Relaxed structures from a DFT study of an adlayer of CH3O on Ru/Si-terminated CsCl-type RuSi(110)

They can include metastable forms and reference structures, such as a clean host or a free molecule. Learned potentials proposed many of the starting structures, and made any amorphous part.

A slab (C8H24O8Ru32Si32), relaxed in rev-vdW-DF2 with the first 32 atoms held:
104
Lattice="10.1525 0 0 -3.3842 9.5719 0 0 0 25" pbc="T T F"
Ru 0.846 1.196 6
Si 3.384 1.196 6
Ru 5.922 1.196 6
Si 8.46 1.196 6
Si 0 3.59 6
Ru 2.538 3.59 6
Si 5.076 3.59 6
Ru 7.614 3.59 6
Ru -0.846 5.982 6
Si 1.692 5.982 6
Ru 4.23 5.982 6
Si 6.768 5.982 6
Si -1.692 8.375 6
Ru 0.846 8.375 6
Si 3.384 8.375 6
Ru 5.922 8.375 6
Si 0 0 8.072
Ru 2.538 0 8.072
Si 5.076 0 8.072
Ru 7.614 0 8.072
Ru -0.846 2.393 8.072
Si 1.692 2.393 8.072
Ru 4.23 2.393 8.072
Si 6.768 2.393 8.072
Si -1.692 4.786 8.072
Ru 0.846 4.786 8.072
Si 3.384 4.786 8.072
Ru 5.922 4.786 8.072
Ru -2.538 7.179 8.072
Si 0 7.179 8.072
Ru 2.538 7.179 8.072
Si 5.076 7.179 8.072
Ru 0.855 1.207 9.979
Ru 2.545 3.601 9.975
Ru 4.239 5.993 9.979
Ru 5.929 8.387 9.975
Si 3.35 1.243 10.151
Si 8.514 1.177 10.15
Ru 5.97 1.275 10.191
Si 0.088 3.534 10.182
Si 4.998 3.658 10.183
Ru 7.672 3.661 10.18
Si 1.745 5.963 10.15
Si 6.734 6.029 10.151
Ru -0.798 6.061 10.191
Si 3.472 8.32 10.182
Si -1.77 8.444 10.183
Ru 0.903 8.447 10.18
Ru 2.421 0.164 12.091
Ru -0.725 2.25 12.095
Ru 4.05 2.479 12.094
Ru 1.043 4.712 12.088
Ru 5.806 4.95 12.091
Ru 2.659 7.036 12.095
Ru 7.434 7.265 12.094
Ru 4.428 9.498 12.088
Si 6.527 2.615 12.16
Si -1.403 4.632 12.158
Si -0.241 7.401 12.16
Si 1.981 9.418 12.158
Si 1.602 2.459 12.94
Si 3.492 4.748 12.94
Si 4.986 7.245 12.94
Si -3.276 9.534 12.94
O 4.752 0.261 13.701
O 7.117 2.172 13.704
O 8.136 5.046 13.701
O 0.348 6.958 13.705
O 1.496 2.537 14.623
O 3.586 4.654 14.622
O 4.88 7.323 14.623
O -3.183 9.44 14.622
H 6.484 0.126 14.877
H 5.385 2.319 14.877
C 6.425 2.669 14.874
H 8.849 3.459 14.872
H 6.414 3.766 14.874
C -1.322 4.556 14.873
H -0.284 4.913 14.877
H -1.385 7.106 14.876
C -0.344 7.455 14.874
H 2.08 8.244 14.872
H -0.355 8.553 14.874
C 2.062 9.342 14.873
H 8.478 0.078 15.499
H 2.319 0.842 15.507
H 9.499 1.565 15.475
H 3.383 2.299 15.472
H 1.709 4.864 15.499
H 5.705 5.628 15.506
H 2.731 6.351 15.476
H 6.766 7.086 15.473
C 9.505 0.469 15.585
C 2.347 1.941 15.587
C 2.736 5.255 15.586
C 5.731 6.727 15.587
H 4.914 0.14 15.76
H 6.953 2.294 15.763
H 8.298 4.927 15.76
H 0.184 7.081 15.763
H 9.894 0.218 16.586
H 1.984 2.231 16.587
H 3.126 5.003 16.586
H 5.367 7.014 16.587

A slab (C8H24O8Ru32Si32), relaxed in rev-vdW-DF2 with the first 32 atoms held:
104
Lattice="10.1525 0 0 -3.3842 9.5719 0 0 0 25" pbc="T T F"
Ru 0.846 1.196 6
Si 3.384 1.196 6
Ru 5.922 1.196 6
Si 8.46 1.196 6
Si 0 3.59 6
Ru 2.538 3.59 6
Si 5.076 3.59 6
Ru 7.614 3.59 6
Ru -0.846 5.982 6
Si 1.692 5.982 6
Ru 4.23 5.982 6
Si 6.768 5.982 6
Si -1.692 8.375 6
Ru 0.846 8.375 6
Si 3.384 8.375 6
Ru 5.922 8.375 6
Si 0 0 8.072
Ru 2.538 0 8.072
Si 5.076 0 8.072
Ru 7.614 0 8.072
Ru -0.846 2.393 8.072
Si 1.692 2.393 8.072
Ru 4.23 2.393 8.072
Si 6.768 2.393 8.072
Si -1.692 4.786 8.072
Ru 0.846 4.786 8.072
Si 3.384 4.786 8.072
Ru 5.922 4.786 8.072
Ru -2.538 7.179 8.072
Si 0 7.179 8.072
Ru 2.538 7.179 8.072
Si 5.076 7.179 8.072
Ru 0.836 1.215 9.984
Ru 5.908 1.183 10.015
Ru 2.557 3.588 9.994
Ru 7.63 3.622 10.005
Ru 4.239 5.972 9.99
Ru 5.92 8.369 9.989
Ru -0.795 6.057 10.062
Si 3.342 1.231 10.21
Si 8.473 1.2 10.194
Si 0 3.572 10.174
Si 5.083 3.591 10.191
Si 1.764 5.925 10.189
Si 6.757 5.993 10.212
Si -1.739 8.417 10.165
Si 3.422 8.35 10.169
Ru 0.871 8.408 10.267
Ru 2.338 0.115 12.097
Ru 4.253 2.396 12.133
Ru 9.277 2.425 12.129
Ru 0.864 4.674 12.114
Ru 5.93 4.773 12.13
Ru 2.729 7.079 12.106
Ru 7.534 7.285 12.095
Ru 4.25 9.564 12.079
Si 0.218 6.954 12.163
Si 5.039 0.079 12.304
Si 6.786 2.411 12.694
Si 8.407 4.786 12.676
Si 3.359 4.752 12.764
Si 5.173 7.229 12.81
Si 10.074 0.112 12.864
Si 1.625 2.336 12.897
O -0.737 7.727 13.423
O 1.822 8.701 13.76
O 6.856 2.225 14.37
O 3.658 4.569 14.419
O 8.283 4.99 14.353
O 4.899 7.337 14.472
O -3.266 9.501 14.532
O 1.613 2.467 14.585
H 3.432 1.486 14.885
C -0.557 7.588 14.857
H 0.057 4.468 14.986
H 3.381 9.268 15.044
H 8.549 0.963 15.14
H 0.271 6.895 15.058
C 2.305 9.064 15.063
H 5.115 3.029 15.22
C -0.994 4.387 15.305
H 5.891 5.725 15.349
H 2.714 6.225 15.262
H -1.487 7.194 15.275
H -0.335 8.579 15.266
H 5.144 0.373 15.429
C 2.523 1.793 15.435
H 8.929 3.318 15.422
C 9.474 0.529 15.548
C 6.171 2.841 15.457
C 2.919 5.164 15.477
C 5.719 6.801 15.501
H 6.691 7.317 15.529
H 1.972 4.624 15.63
H 6.646 3.802 15.702
H 2.114 8.215 15.735
H 2.05 0.892 15.859
H -0.106 1.335 16.036
H 6.252 2.172 16.33
H 2.821 2.468 16.255
H -1.129 4.903 16.27
H 5.834 9.337 16.3
H 3.524 5.101 16.396
H 5.202 6.954 16.462

A slab (C8H24O8Ru32Si32), relaxed in rev-vdW-DF2 with the first 32 atoms held:
104
Lattice="10.1525 0 0 -3.3842 9.5719 0 0 0 25" pbc="T T F"
Ru 0.846 1.196 6
Si 3.384 1.196 6
Ru 5.922 1.196 6
Si 8.46 1.196 6
Si 0 3.59 6
Ru 2.538 3.59 6
Si 5.076 3.59 6
Ru 7.614 3.59 6
Ru -0.846 5.982 6
Si 1.692 5.982 6
Ru 4.23 5.982 6
Si 6.768 5.982 6
Si -1.692 8.375 6
Ru 0.846 8.375 6
Si 3.384 8.375 6
Ru 5.922 8.375 6
Si 0 0 8.072
Ru 2.538 0 8.072
Si 5.076 0 8.072
Ru 7.614 0 8.072
Ru -0.846 2.393 8.072
Si 1.692 2.393 8.072
Ru 4.23 2.393 8.072
Si 6.768 2.393 8.072
Si -1.692 4.786 8.072
Ru 0.846 4.786 8.072
Si 3.384 4.786 8.072
Ru 5.922 4.786 8.072
Ru -2.538 7.179 8.072
Si 0 7.179 8.072
Ru 2.538 7.179 8.072
Si 5.076 7.179 8.072
Ru 0.839 1.189 9.978
Ru 2.533 3.58 9.977
Ru 4.223 5.975 9.978
Ru 5.917 8.366 9.977
Ru 5.885 1.135 10.187
Si 3.333 1.218 10.151
Si 8.498 1.155 10.151
Si 0.081 3.525 10.183
Ru 7.57 3.533 10.186
Si 4.989 3.644 10.182
Ru -0.884 5.921 10.187
Si 1.729 5.941 10.151
Si 6.717 6.003 10.15
Ru 0.801 8.319 10.186
Si 3.465 8.31 10.183
Si -1.78 8.43 10.182
Ru 2.407 0.145 12.094
Ru -0.719 2.232 12.091
Ru 4.037 2.46 12.091
Ru 1.028 4.709 12.094
Ru 5.792 4.931 12.094
Ru 2.665 7.018 12.091
Ru 7.421 7.245 12.091
Ru 4.412 9.495 12.094
Si 6.484 2.557 12.157
Si -1.443 4.572 12.158
Si -0.285 7.343 12.157
Si 1.941 9.358 12.158
Si 1.594 2.446 12.942
Si 3.469 4.712 12.942
Si 4.977 7.231 12.942
Si -3.301 9.496 12.942
O 4.739 0.232 13.703
O 7.106 2.147 13.698
O 8.124 5.017 13.703
O 0.339 6.932 13.698
O 1.494 2.526 14.624
O 3.583 4.639 14.624
O 4.878 7.312 14.625
O -3.186 9.425 14.624
H 6.48 0.096 14.866
H 5.378 2.289 14.879
C 6.417 2.641 14.871
H 8.839 3.43 14.875
H 6.404 3.739 14.87
C -1.327 4.527 14.871
H -0.288 4.88 14.866
H -1.388 7.073 14.88
C -0.349 7.425 14.872
H 2.071 8.218 14.876
H -0.362 8.523 14.871
C 2.056 9.315 14.871
H 8.481 0.055 15.518
H 2.313 0.828 15.508
H 9.492 1.55 15.474
H 3.384 2.28 15.465
H 1.715 4.84 15.521
H 5.693 5.614 15.513
H 2.722 6.336 15.472
H 6.771 7.061 15.459
C 9.507 0.454 15.592
C 2.347 1.927 15.586
C 2.739 5.241 15.592
C 5.732 6.714 15.586
H 4.916 0.119 15.761
H 6.951 2.269 15.757
H 8.301 4.904 15.761
H 0.186 7.052 15.757
H 9.908 0.213 16.59
H 1.99 2.221 16.587
H 3.143 5.004 16.59
H 5.381 7.014 16.586

A slab (C9H27O9Ru32Si32), relaxed in rev-vdW-DF2 with the first 32 atoms held:
109
Lattice="10.1525 0 0 -3.3842 9.5719 0 0 0 25" pbc="T T F"
Ru 0.846 1.196 6
Si 3.384 1.196 6
Ru 5.922 1.196 6
Si 8.46 1.196 6
Si 0 3.59 6
Ru 2.538 3.59 6
Si 5.076 3.59 6
Ru 7.614 3.59 6
Ru -0.846 5.982 6
Si 1.692 5.982 6
Ru 4.23 5.982 6
Si 6.768 5.982 6
Si -1.692 8.375 6
Ru 0.846 8.375 6
Si 3.384 8.375 6
Ru 5.922 8.375 6
Si 0 0 8.072
Ru 2.538 0 8.072
Si 5.076 0 8.072
Ru 7.614 0 8.072
Ru -0.846 2.393 8.072
Si 1.692 2.393 8.072
Ru 4.23 2.393 8.072
Si 6.768 2.393 8.072
Si -1.692 4.786 8.072
Ru 0.846 4.786 8.072
Si 3.384 4.786 8.072
Ru 5.922 4.786 8.072
Ru -2.538 7.179 8.072
Si 0 7.179 8.072
Ru 2.538 7.179 8.072
Si 5.076 7.179 8.072
Ru 0.833 1.185 9.967
Ru 2.53 3.581 9.975
Ru 4.21 5.98 10.007
Ru 5.904 8.371 10.004
Si 3.325 1.225 10.139
Si 8.497 1.158 10.134
Ru 7.54 3.482 10.11
Ru -0.9 5.89 10.108
Si 1.724 5.937 10.134
Si 6.71 6.008 10.122
Ru 5.878 1.076 10.175
Si 0.053 3.545 10.177
Si 5.01 3.643 10.189
Ru 0.784 8.269 10.217
Si -1.771 8.405 10.194
Si 3.471 8.307 10.27
Ru 2.395 0.144 12.065
Ru -0.731 2.265 12.064
Ru 4.071 2.457 12.059
Ru 0.996 4.742 12.071
Ru 5.979 4.86 12.076
Ru 7.53 7.108 12.077
Si 1.856 9.403 12.148
Si 6.569 2.547 12.2
Ru 2.612 7.04 12.17
Si -0.277 7.282 12.208
Ru 4.368 9.565 12.165
Si -1.522 4.636 12.303
Si 1.627 2.462 12.813
Si 3.523 4.76 12.83
Si 6.802 9.437 12.836
Si 4.481 7.596 13.527
O 4.547 0.362 13.639
O 7.163 2.056 13.745
O 5.916 6.568 13.736
O 0.44 6.935 13.737
O -1.647 4.768 13.994
O 1.583 2.49 14.505
O 3.705 4.633 14.524
O -3.135 9.326 14.526
H 6.175 0.304 14.929
H 5.488 2.488 14.944
C 6.577 2.632 14.936
H -0.835 3.089 14.931
H 0.195 4.537 14.945
C -0.289 7.279 14.939
H 1.774 8.432 14.939
C 1.759 9.522 14.884
H 6.778 3.706 14.955
C -0.84 4.182 15.01
H -1.235 6.731 14.962
H -0.515 8.354 14.961
H 7.186 5.684 15.073
C 6.297 6.311 15.12
O 4.149 7.883 15.111
H 8.625 0.611 15.215
H 2.326 6.054 15.189
H 2.438 0.774 15.301
H 3.49 2.239 15.286
C 2.462 1.869 15.421
C 9.668 0.44 15.527
C 2.816 5.121 15.513
H 5.479 5.78 15.621
H 6.527 7.265 15.608
H 4.554 0.37 15.709
H -0.017 1.411 15.745
H 2.039 4.373 15.731
H 7.033 2.146 15.811
H 0.33 7.001 15.805
H -1.263 4.475 15.988
H 2.131 2.117 16.445
H 3.388 5.313 16.436
H 6.292 9.403 16.447
C 3.928 8.002 16.48
H 2.932 7.611 16.748
H 3.972 9.062 16.783
H 4.685 7.445 17.059

A slab (C9H27O9Ru32Si32), relaxed in rev-vdW-DF2 with the first 32 atoms held:
109
Lattice="10.1525 0 0 -3.3842 9.5719 0 0 0 25" pbc="T T F"
Ru 0.846 1.196 6
Si 3.384 1.196 6
Ru 5.922 1.196 6
Si 8.46 1.196 6
Si 0 3.59 6
Ru 2.538 3.59 6
Si 5.076 3.59 6
Ru 7.614 3.59 6
Ru -0.846 5.982 6
Si 1.692 5.982 6
Ru 4.23 5.982 6
Si 6.768 5.982 6
Si -1.692 8.375 6
Ru 0.846 8.375 6
Si 3.384 8.375 6
Ru 5.922 8.375 6
Si 0 0 8.072
Ru 2.538 0 8.072
Si 5.076 0 8.072
Ru 7.614 0 8.072
Ru -0.846 2.393 8.072
Si 1.692 2.393 8.072
Ru 4.23 2.393 8.072
Si 6.768 2.393 8.072
Si -1.692 4.786 8.072
Ru 0.846 4.786 8.072
Si 3.384 4.786 8.072
Ru 5.922 4.786 8.072
Ru -2.538 7.179 8.072
Si 0 7.179 8.072
Ru 2.538 7.179 8.072
Si 5.076 7.179 8.072
Ru 5.933 8.366 9.95
Ru 0.832 1.216 9.98
Ru 7.575 3.529 10.037
Ru 2.52 3.59 10.003
Ru -0.846 5.99 10.022
Ru 4.22 5.978 10.017
Si 3.338 1.23 10.117
Ru 0.891 8.414 10.084
Si 8.522 1.169 10.187
Si 0.011 3.613 10.245
Si 5.049 3.651 10.204
Si 1.716 5.971 10.185
Si 6.776 6.006 10.15
Si 3.407 8.319 10.205
Si -1.717 8.396 10.153
Ru 5.97 1.152 10.26
Ru 4.524 9.356 12.04
Ru 2.455 0.106 12.063
Ru -0.787 2.353 12.107
Ru 4.167 2.479 12.112
Ru 6.006 4.837 12.13
Ru 0.802 4.92 12.136
Ru 2.507 7.137 12.145
Ru 7.55 7.251 12.097
Si 4.852 0.175 12.22
Si 6.752 2.49 12.234
Si -0.186 7.308 12.567
Si 0.066 0.043 12.771
Si 1.746 2.532 12.787
Si -1.632 4.919 12.755
Si 5.067 7.033 12.818
O 2.411 9.009 13.477
Si 4.126 4.349 13.564
O 2.65 5.364 13.696
O 7.351 1.965 13.763
O 0.031 7.318 14.244
O 8.356 4.957 14.442
O 1.535 2.651 14.475
O 4.819 7.283 14.485
O -3.204 9.57 14.455
C 2.212 9.088 14.903
H 5.721 2.124 15.033
C 6.774 2.424 14.992
H 6.833 3.516 15.049
H 1.333 6.194 15.031
H -1.102 8.874 15.04
H 4.763 0.198 15.124
H -0.089 3.907 15.069
C 2.264 5.631 15.079
H 3.321 1.832 15.178
O 4.455 4.172 15.155
H 9.447 1.674 15.304
H 6.274 5.989 15.264
C -0.784 7.853 15.275
H 1.981 8.095 15.288
H 8.473 0.163 15.353
C 9.487 0.583 15.427
H -1.681 7.233 15.41
H 3.142 9.453 15.351
C 2.279 2.012 15.495
C -0.913 4.515 15.466
C 5.725 6.909 15.519
H 2.099 4.678 15.592
H 3.058 6.212 15.564
H 6.456 7.71 15.684
H 1.818 1.052 15.761
H 7.325 1.965 15.825
H -0.499 5.384 16
H 8.666 3.915 16.193
H -0.195 7.854 16.21
H 9.894 0.349 16.426
H 2.28 2.659 16.388
H 5.147 6.756 16.446
C 4.632 4.04 16.529
H 4.572 2.98 16.826
H 5.622 4.426 16.823
H 3.861 4.601 17.086

A slab (C9H27O9Ru32Si32), relaxed in rev-vdW-DF2 with the first 32 atoms held:
109
Lattice="10.1525 0 0 -3.3842 9.5719 0 0 0 25" pbc="T T F"
Ru 0.846 1.196 6
Si 3.384 1.196 6
Ru 5.922 1.196 6
Si 8.46 1.196 6
Si 0 3.59 6
Ru 2.538 3.59 6
Si 5.076 3.59 6
Ru 7.614 3.59 6
Ru -0.846 5.982 6
Si 1.692 5.982 6
Ru 4.23 5.982 6
Si 6.768 5.982 6
Si -1.692 8.375 6
Ru 0.846 8.375 6
Si 3.384 8.375 6
Ru 5.922 8.375 6
Si 0 0 8.072
Ru 2.538 0 8.072
Si 5.076 0 8.072
Ru 7.614 0 8.072
Ru -0.846 2.393 8.072
Si 1.692 2.393 8.072
Ru 4.23 2.393 8.072
Si 6.768 2.393 8.072
Si -1.692 4.786 8.072
Ru 0.846 4.786 8.072
Si 3.384 4.786 8.072
Ru 5.922 4.786 8.072
Ru -2.538 7.179 8.072
Si 0 7.179 8.072
Ru 2.538 7.179 8.072
Si 5.076 7.179 8.072
Ru 5.927 1.218 10.018
Ru 7.644 3.589 10.025
Ru -0.841 5.983 9.98
Ru 0.856 8.379 9.963
Si 3.422 1.183 10.14
Ru 0.923 1.315 10.103
Ru 2.621 3.718 10.078
Ru 4.307 6.098 10.113
Si -1.641 8.339 10.141
Si 3.351 8.423 10.147
Si 8.395 1.24 10.23
Si -0.034 3.602 10.172
Si 5.103 3.558 10.202
Si 6.826 5.938 10.158
Si 1.643 6.013 10.175
Ru 6 8.469 10.165
Ru 2.411 7.294 12.033
Ru -0.817 2.363 12.139
Ru 5.907 4.729 12.129
Ru 0.753 4.805 12.068
Ru -2.386 7.063 12.085
Ru -0.746 9.503 12.052
Ru 4.163 9.557 12.093
Ru 4.159 2.386 12.15
Si 5.234 7.026 12.195
Si -3.239 9.458 12.285
Si 1.718 2.322 12.39
Si 3.296 4.802 12.377
Si 5.07 0.154 12.778
Si 8.338 4.673 12.769
Si 0.056 7.161 12.751
O 7.535 1.797 13.505
Si 6.039 2.847 13.557
O 4.367 7.674 13.562
O 0.806 2.102 13.882
O 6.848 8.775 13.891
O 2.84 5.104 14.012
O -1.501 4.49 14.441
O -0.104 7.231 14.432
O 1.947 9.449 14.449
H 8.909 0.773 14.629
H -1.535 9.509 14.736
C 8.025 1.385 14.812
H 1.066 3.811 15.047
C 4.634 7.507 14.965
C -2.493 9.058 15.027
H 3.517 3.465 15.104
H 5.457 6.793 15.107
H 4.007 1.282 15.243
C 0.96 2.727 15.154
O 5.958 2.958 15.188
C 3.477 4.563 15.157
H 4.509 4.926 15.233
H 7.245 0.797 15.313
H 6.892 5.239 15.272
H 8.281 2.281 15.388
H 1.744 7.05 15.368
H 3.718 7.139 15.441
H 4.916 8.469 15.402
C 4.463 0.306 15.485
C 7.979 5.216 15.457
H 0.681 5.61 15.466
H -1.803 6.249 15.499
C 0.705 6.709 15.47
H -2.293 8.116 15.554
H 0.274 9.148 15.642
H 0.36 0.172 15.709
H 1.845 2.304 15.658
H 0.071 2.52 15.761
H 2.91 4.872 16.052
H 5.048 0.397 16.415
H 8.172 4.721 16.424
H 0.3 7.065 16.433
C 5.817 3.028 16.57
H 4.82 2.675 16.882
H 5.939 4.068 16.917
H 6.58 2.404 17.072

A slab (C9H27O9Ru32Si32), relaxed in rev-vdW-DF2 with the first 32 atoms held:
109
Lattice="10.1525 0 0 -3.3842 9.5719 0 0 0 25" pbc="T T F"
Ru 0.846 1.196 6
Si 3.384 1.196 6
Ru 5.922 1.196 6
Si 8.46 1.196 6
Si 0 3.59 6
Ru 2.538 3.59 6
Si 5.076 3.59 6
Ru 7.614 3.59 6
Ru -0.846 5.982 6
Si 1.692 5.982 6
Ru 4.23 5.982 6
Si 6.768 5.982 6
Si -1.692 8.375 6
Ru 0.846 8.375 6
Si 3.384 8.375 6
Ru 5.922 8.375 6
Si 0 0 8.072
Ru 2.538 0 8.072
Si 5.076 0 8.072
Ru 7.614 0 8.072
Ru -0.846 2.393 8.072
Si 1.692 2.393 8.072
Ru 4.23 2.393 8.072
Si 6.768 2.393 8.072
Si -1.692 4.786 8.072
Ru 0.846 4.786 8.072
Si 3.384 4.786 8.072
Ru 5.922 4.786 8.072
Ru -2.538 7.179 8.072
Si 0 7.179 8.072
Ru 2.538 7.179 8.072
Si 5.076 7.179 8.072
Ru 0.84 1.206 9.983
Ru 7.581 3.52 10.03
Ru 2.516 3.582 10.023
Ru -0.848 5.985 10.017
Ru 4.237 5.962 10.012
Ru 5.923 8.379 9.973
Ru 5.881 1.126 10.084
Si 3.332 1.24 10.153
Si 8.506 1.187 10.187
Si 0.003 3.618 10.208
Si 5.085 3.634 10.199
Si 1.742 5.952 10.186
Si 6.77 5.987 10.165
Ru 0.838 8.343 10.239
Si 3.421 8.333 10.159
Si -1.729 8.405 10.15
Ru 4.344 9.465 12.043
Ru 2.372 0.123 12.078
Ru -0.773 2.401 12.112
Ru 4.259 2.488 12.108
Ru 0.776 4.918 12.136
Ru 2.626 7.109 12.109
Ru 7.54 7.23 12.073
Si 4.881 0.214 12.156
Ru 6.03 4.785 12.159
Si -0.174 7.233 12.351
Si 6.88 2.413 12.518
Si 10.083 0.015 12.713
Si 1.811 2.551 12.707
Si -1.655 4.852 12.802
Si 5.092 7.018 12.797
O 2.415 9.015 13.435
Si 4.101 4.357 13.553
O 2.581 5.379 13.55
O -0.116 8.057 13.902
O 7.25 2.033 14.143
O 1.679 2.664 14.421
O -3.258 9.547 14.389
O 8.397 4.872 14.499
O 4.846 7.256 14.474
H 1.214 6.382 14.699
H 2.386 0.745 14.807
C 2.112 5.784 14.865
C 2.234 9.19 14.857
H 4.854 0.383 15.039
H -0.041 3.779 15.03
H -1.395 6.851 15.044
C -0.789 7.76 15.132
C 2.389 1.75 15.247
O 4.351 4.256 15.171
C 6.667 2.508 15.346
H 1.914 8.245 15.298
H 3.197 9.493 15.278
H 9.454 1.6 15.387
H 3.438 2.065 15.367
H 5.604 2.24 15.398
H 6.748 3.6 15.416
H 1.859 4.886 15.437
H 6.144 5.867 15.362
H 2.894 6.378 15.354
H 6.684 7.566 15.4
H -1.449 8.594 15.396
H 8.511 0.079 15.476
C 9.525 0.507 15.462
C -0.855 4.366 15.478
C 5.809 6.909 15.471
H -0.035 7.637 15.931
H -0.426 5.205 16.052
H 1.898 1.715 16.234
H 7.197 2.032 16.189
H 8.741 3.731 16.184
H 10.036 0.238 16.402
C 4.093 4.28 16.548
H 5.338 7.05 16.458
H 3.139 3.786 16.792
H 4.06 5.313 16.927
H 4.905 3.746 17.072

A slab (C10H30O10Ru32Si32), relaxed in rev-vdW-DF2 with the first 32 atoms held:
114
Lattice="10.1525 0 0 -3.3842 9.5719 0 0 0 25" pbc="T T F"
Ru 0.846 1.196 6
Si 3.384 1.196 6
Ru 5.922 1.196 6
Si 8.46 1.196 6
Si 0 3.59 6
Ru 2.538 3.59 6
Si 5.076 3.59 6
Ru 7.614 3.59 6
Ru -0.846 5.982 6
Si 1.692 5.982 6
Ru 4.23 5.982 6
Si 6.768 5.982 6
Si -1.692 8.375 6
Ru 0.846 8.375 6
Si 3.384 8.375 6
Ru 5.922 8.375 6
Si 0 0 8.072
Ru 2.538 0 8.072
Si 5.076 0 8.072
Ru 7.614 0 8.072
Ru -0.846 2.393 8.072
Si 1.692 2.393 8.072
Ru 4.23 2.393 8.072
Si 6.768 2.393 8.072
Si -1.692 4.786 8.072
Ru 0.846 4.786 8.072
Si 3.384 4.786 8.072
Ru 5.922 4.786 8.072
Ru -2.538 7.179 8.072
Si 0 7.179 8.072
Ru 2.538 7.179 8.072
Si 5.076 7.179 8.072
Ru 0.845 1.15 10.028
Ru 7.568 3.547 10.025
Ru 2.508 3.578 9.997
Ru -0.883 5.968 10.04
Ru 4.228 5.983 10.025
Ru 5.933 8.39 10.036
Ru 5.904 1.149 10.084
Si 3.368 1.219 10.136
Si 8.456 1.242 10.131
Si 1.694 5.995 10.133
Si 6.74 5.973 10.135
Ru 0.858 8.375 10.107
Si 0.034 3.621 10.18
Si 5.049 3.597 10.222
Si -1.642 8.314 10.281
Si 3.468 8.318 10.259
Si -3.333 9.541 12.016
Ru 7.653 0.148 12.112
Ru -0.792 2.45 12.066
Ru 4.082 2.439 12.083
Ru 6.022 4.795 12.097
Ru 0.971 4.893 12.08
Si 1.859 9.429 12.105
Ru 2.467 0.155 12.174
Ru 2.667 7.1 12.22
Ru 7.537 7.068 12.153
Si 6.787 2.512 12.492
Si 1.668 2.649 12.676
Si -1.512 4.798 12.668
Si 3.584 4.761 12.836
O 4.388 0.473 13.531
Si -0.831 7.631 13.477
O 0.685 6.763 13.625
Si 4.252 7.641 13.933
O 5.824 6.892 13.986
O 6.871 2.27 14.182
O 4.641 9.308 14.234
O 1.387 2.678 14.371
O -1.529 4.862 14.388
O 3.771 4.812 14.52
H 9.28 1.302 14.658
H 1.205 5.058 14.669
H 6.686 9.268 14.659
C 4.831 0.101 14.857
C 9.156 0.247 14.933
H 1.793 0.697 14.88
H 4.97 2.708 14.868
C 0.968 6.101 14.899
H 5.862 0.451 14.973
O -1.191 8.104 15.031
H 1.419 8.584 14.962
C 6.022 2.91 15.113
H 6.162 4.001 15.107
H 7.271 6.094 15.204
C 1.742 1.7 15.328
H 8.512 2.993 15.296
C 6.304 6.587 15.32
H 1.835 6.586 15.354
C -1.232 3.993 15.473
H 0.091 6.125 15.543
O 3.645 7.35 15.485
H 4.168 0.571 15.59
H -0.15 3.905 15.639
H 2.721 1.932 15.78
C 3.389 4.477 15.828
H 5.591 5.924 15.826
H 2.372 4.068 15.866
H 6.423 7.506 15.912
H 8.996 0.169 16.022
H 0.989 1.706 16.138
H 6.247 2.517 16.12
H 4.073 3.727 16.26
H 8.447 4.416 16.378
C -1.003 8.003 16.422
H 3.435 5.379 16.455
H 3.595 9.177 16.511
H 0.059 8.087 16.707
C 3.649 8.089 16.68
H -1.397 7.046 16.807
H -1.558 8.824 16.907
H 2.769 7.792 17.281
H 4.554 7.874 17.28
